Relaxed structures: R-3m Bi2Te2Se(0001) on P-3m1 Hf2N2S(0001)

3 cells of Bi2Te2Se(0001) on 4 of Hf2N2S(0001), with [1-100] along [11-20]; the film is strained by −4.2% and −4.2% in the plane and +5.7% along its normal. The learned potential PET-MAD placed the film on the substrate, for up to three pairs of terminations. DFT then relaxed up to 6 Å on each side of the interface, with the rest of the substrate held and the rest of the film rigid, and the same atoms of each slab alone.

The interface (18 Bi, 32 Hf, 32 N, 16 S, 9 Se and 18 Te atoms), relaxed in r2SCAN+rVV10:
125
Lattice="7.1416 0 0 -3.5708 6.1848 0 0 0 71.68" pbc="T T F"
N -0.001 2.063 7.646
N 3.57 2.063 7.646
N -1.786 5.155 7.646
N 1.785 5.155 7.646
Hf 1.785 1.032 8.179
Hf 5.356 1.032 8.179
Hf -0.001 4.124 8.179
Hf 3.57 4.124 8.179
S 0.001 0.003 10.073
S 3.572 0.003 10.073
S -1.784 3.095 10.073
S 1.787 3.095 10.073
Hf -0.001 2.062 11.958
Hf 3.57 2.062 11.958
Hf -1.787 5.154 11.958
Hf 1.784 5.154 11.958
N 1.785 1.031 12.408
N 5.356 1.031 12.408
N 0 4.123 12.408
N 3.571 4.123 12.408
N 0 2.062 14.128
N 3.571 2.062 14.128
N -1.785 5.154 14.128
N 1.785 5.154 14.128
Hf 1.785 1.031 14.573
Hf 5.356 1.031 14.573
Hf 0 4.123 14.573
Hf 3.571 4.123 14.573
S 0 0 16.465
S 3.571 0 16.465
S -1.785 3.092 16.465
S 1.785 3.092 16.465
Hf 0 2.062 18.357
Hf 3.571 2.062 18.357
Hf -1.785 5.154 18.357
Hf 1.785 5.154 18.357
N 1.785 1.031 18.802
N 5.356 1.031 18.802
N 0 4.123 18.802
N 3.571 4.123 18.802
N 0 2.062 20.522
N 3.571 2.062 20.522
N -1.785 5.154 20.522
N 1.785 5.154 20.522
Hf 1.785 1.031 20.967
Hf 5.356 1.031 20.967
Hf 0 4.123 20.967
Hf 3.571 4.123 20.967
S 0 0 22.859
S 3.571 0 22.859
S -1.785 3.092 22.859
S 1.785 3.092 22.859
Hf 0 2.062 24.751
Hf 3.571 2.062 24.751
Hf -1.785 5.154 24.751
Hf 1.785 5.154 24.751
N 1.785 1.031 25.196
N 5.356 1.031 25.196
N 0 4.123 25.196
N 3.571 4.123 25.196
N 0 2.061 26.915
N 3.57 2.061 26.911
N -1.785 5.154 26.912
N 1.785 5.154 26.912
Hf 1.786 1.03 27.357
Hf 5.355 1.03 27.357
Hf 0 4.124 27.357
Hf 3.571 4.123 27.355
S 1.791 3.094 29.249
S 5.35 3.095 29.248
S 3.569 6.178 29.248
S 3.57 0 29.25
Hf -0.001 2.059 31.099
Hf 3.576 2.062 31.143
Hf 1.784 5.145 31.139
Hf -1.793 5.156 31.137
N 5.374 1.012 31.637
N 1.79 1.051 31.636
N -0.025 4.113 31.634
N 3.569 4.122 31.655
Te 4.671 2.101 34.742
Te 1.18 4.152 34.745
Te -2.442 6.152 34.745
Bi 3.517 0.013 36.574
Bi -0.053 2.073 36.57
Bi 3.517 4.135 36.603
Se 5.896 0.041 38.507
Se 2.301 2.056 38.506
Se -1.217 4.123 38.509
Bi 1.138 0.012 40.437
Bi 4.709 2.074 40.437
Bi 1.138 4.135 40.437
Te 3.517 0.012 42.282
Te -0.054 2.073 42.282
Te 3.517 4.135 42.282
Te 5.9 0.011 45.616
Te 2.329 2.073 45.616
Te -1.242 4.134 45.616
Bi 1.14 0.011 47.461
Bi 4.711 2.072 47.461
Bi 1.14 4.134 47.461
Se 3.517 0.011 49.4
Se -0.054 2.072 49.4
Se 3.517 4.134 49.4
Bi 5.899 0.012 51.338
Bi 2.328 2.074 51.338
Bi -1.243 4.135 51.338
Te 1.136 0.012 53.182
Te 4.707 2.073 53.182
Te 1.136 4.135 53.182
Te 3.519 0.011 56.516
Te -0.051 2.073 56.516
Te 3.519 4.134 56.516
Bi 5.901 0.011 58.361
Bi 2.33 2.072 58.361
Bi -1.241 4.134 58.361
Se 1.139 0.012 60.292
Se 4.71 2.073 60.292
Se 1.139 4.135 60.292
Bi 3.523 0.015 62.231
Bi -0.048 2.076 62.231
Bi 3.523 4.138 62.231
Te 5.905 0.015 64.073
Te 2.334 2.077 64.073
Te -1.237 4.139 64.073

The strained slab of R-3m Bi2Te2Se(0001) alone (18 Bi, 9 Se and 18 Te atoms), relaxed in r2SCAN+rVV10:
45
Lattice="7.1416 0 0 -3.5708 6.1848 0 0 0 43.2" pbc="T T F"
Te 1.136 0.014 6.942
Te 4.707 2.076 6.942
Te 1.136 4.137 6.942
Bi 3.517 0.014 8.774
Bi -0.054 2.075 8.774
Bi 3.517 4.137 8.774
Se 5.896 0.013 10.705
Se 2.325 2.074 10.705
Se -1.246 4.136 10.705
Bi 1.136 0.014 12.637
Bi 4.707 2.076 12.637
Bi 1.136 4.137 12.637
Te 3.515 0.014 14.482
Te -0.055 2.075 14.482
Te 3.515 4.137 14.482
Te 5.898 0.013 17.816
Te 2.328 2.075 17.816
Te -1.243 4.137 17.816
Bi 1.138 0.013 19.661
Bi 4.709 2.075 19.661
Bi 1.138 4.136 19.661
Se 3.516 0.013 21.6
Se -0.055 2.074 21.6
Se 3.516 4.136 21.6
Bi 5.897 0.014 23.538
Bi 2.326 2.076 23.538
Bi -1.244 4.137 23.538
Te 1.135 0.014 25.383
Te 4.706 2.075 25.383
Te 1.135 4.137 25.383
Te 3.518 0.013 28.716
Te -0.053 2.075 28.716
Te 3.518 4.137 28.716
Bi 5.899 0.013 30.561
Bi 2.328 2.075 30.561
Bi -1.242 4.136 30.561
Se 1.138 0.014 32.492
Se 4.708 2.075 32.492
Se 1.138 4.137 32.492
Bi 3.521 0.017 34.431
Bi -0.049 2.079 34.431
Bi 3.521 4.14 34.431
Te 5.903 0.018 36.273
Te 2.333 2.079 36.273
Te -1.238 4.141 36.273
